Relaxed surfaces of P2Ca3 (R-3c)

Miller indices refer to the conventional cell with roughly a = 7.3 Å, c = 19.0 Å. A slab's termination, or an adsorbate's site, needn't be the most stable one. Unless it was free, the lattice is the bulk crystal's, which may come from another functional.

A (01-12) slab (18 Ca and 12 P atoms), relaxed in r2SCAN:
30
Lattice="7.2803 0 0 0 7.5889 0 0 0 28.5824" pbc="T T F"
Ca 2.497 1.047 7.644
Ca 1.143 4.841 7.644
P 0.034 2.27 7.891
P 3.607 6.064 7.891
Ca 5.765 0.129 8.929
Ca 5.155 3.923 8.929
P 3.647 1.807 10.126
P 7.274 5.602 10.126
Ca 1.023 2.863 10.582
Ca 2.617 6.657 10.582
Ca 4.71 1.463 12.744
Ca 6.211 5.257 12.744
P 7.276 2.575 13.199
P 3.645 6.37 13.199
Ca 1.519 0.453 14.291
Ca 2.121 4.248 14.291
P 3.645 2.126 15.384
P 7.276 5.92 15.384
Ca 6.211 3.239 15.838
Ca 4.71 7.033 15.838
Ca 2.617 1.839 18
Ca 1.023 5.633 18
P 7.274 2.894 18.457
P 3.647 6.688 18.457
Ca 5.765 0.778 19.654
Ca 5.155 4.572 19.654
P 3.607 2.432 20.691
P 0.034 6.226 20.691
Ca 1.143 3.654 20.938
Ca 2.497 7.449 20.938

A (10-14) slab (18 Ca and 12 P atoms), relaxed in r2SCAN with the first 12 atoms held:
30
Lattice="7.2803 0 0 0 10.5164 0 0 0 26.3845" pbc="T T F"
Ca 5.764 3.065 11.298
Ca 1.516 8.324 11.298
Ca 2.578 4.536 12.403
Ca 4.702 9.794 12.403
P 3.64 1.859 12.903
P 3.64 7.117 12.903
P 0 4.054 13.481
P 0 9.312 13.481
Ca 1.062 1.377 13.981
Ca 6.218 6.635 13.981
Ca 5.156 2.847 15.086
Ca 2.124 8.105 15.086
Ca 2.763 7.152 8.219
Ca 6.382 9.836 8.743
Ca 0.781 4.363 8.849
P 0.147 7.164 8.987
P 0.099 1.764 9.481
P 3.513 4.565 9.597
P 3.796 9.307 9.654
Ca 2.814 1.537 9.995
Ca 5.073 6.783 10.482
Ca 5.848 9.646 15.902
Ca 0.826 4.376 16.389
P 7.125 7.122 16.731
P 0.127 1.347 16.788
P 3.542 4.148 16.904
P 3.493 9.265 17.397
Ca 2.859 1.549 17.536
Ca 4.538 6.593 17.642
Ca 0.878 9.277 18.166

A (11-26) slab (30 Ca and 20 P atoms), relaxed in r2SCAN:
50
Lattice="10.5164 0 0 -5.0401 11.5589 0 0 0 25.5575" pbc="T T F"
Ca 1.514 3.11 7.173
P 1.876 5.728 7.568
Ca -0.837 6.189 7.846
Ca -3.216 11.433 7.888
P 7.259 4.765 8.05
P 3.85 1.831 8.214
Ca 6.774 1.535 8.281
Ca 4.529 4.646 8.313
P -0.405 1.618 8.496
Ca 2.837 8.034 8.678
P 1.957 10.417 9.839
Ca 8.869 3.744 10.037
Ca 6.917 6.947 10.015
P -3.29 9.831 10.059
Ca 4.666 11.078 10.258
Ca 1.723 5.157 10.528
P -0.752 6.503 10.692
P 4.189 6.583 10.713
Ca -0.573 9.361 10.668
Ca 2.832 1.132 10.848
Ca 6.775 0.536 12.188
Ca 2.912 8.621 12.274
P 7.456 3.286 12.438
P 2.136 3.228 12.598
Ca 4.813 4.494 12.578
Ca -3.504 9.834 12.98
P -0.827 11.099 12.96
P 4.369 11.041 13.12
Ca -1.603 5.706 13.284
Ca -0.426 2.232 13.37
Ca 3.517 1.637 14.709
P -2.88 7.744 14.844
Ca 1.881 4.966 14.889
P 2.061 7.824 14.865
Ca -0.414 9.17 15.029
Ca 7.159 3.249 15.299
P 4.599 4.496 15.499
Ca 4.909 7.38 15.543
Ca 2.956 10.583 15.52
P -0.648 3.911 15.718
Ca -1.528 6.293 16.879
P 6.754 1.15 17.061
Ca -3.22 9.681 17.245
P 2.499 0.938 17.343
Ca -0.426 1.234 17.276
P 4.566 9.562 17.508
Ca 4.524 2.894 17.67
Ca 2.146 8.138 17.711
P -0.567 8.599 17.989
Ca -0.205 11.217 18.385

A (11-20) slab (18 Ca and 12 P atoms), relaxed in r2SCAN:
30
Lattice="7.5889 0 0 0.6045 10.499 0 0 0 25.3322" pbc="T T F"
Ca 4.248 7.874 7.826
Ca 1.152 1.111 8.208
Ca 6.739 4.138 8.208
P 6.088 1.511 9
P 1.804 3.739 9
P 6.3 6.74 9.052
P 2.196 9.008 9.052
Ca 1.462 6.361 10.015
Ca 7.033 9.388 10.015
Ca 3.946 2.625 10.509
Ca 0.151 2.625 11.213
Ca 5.259 6.347 11.65
Ca 3.236 9.402 11.65
P 2.566 6.755 12.643
P 5.93 8.993 12.643
P 2.264 1.506 12.689
P 5.627 3.744 12.689
Ca 4.957 1.097 13.683
Ca 2.934 4.152 13.683
Ca 0.453 7.874 14.119
Ca 4.248 7.874 14.823
Ca 1.16 1.111 15.317
Ca 6.731 4.138 15.317
P 5.998 1.491 16.28
P 1.894 3.759 16.28
P 6.39 6.76 16.333
P 2.106 8.988 16.333
Ca 1.455 6.361 17.124
Ca 7.041 9.388 17.124
Ca 3.946 2.625 17.506
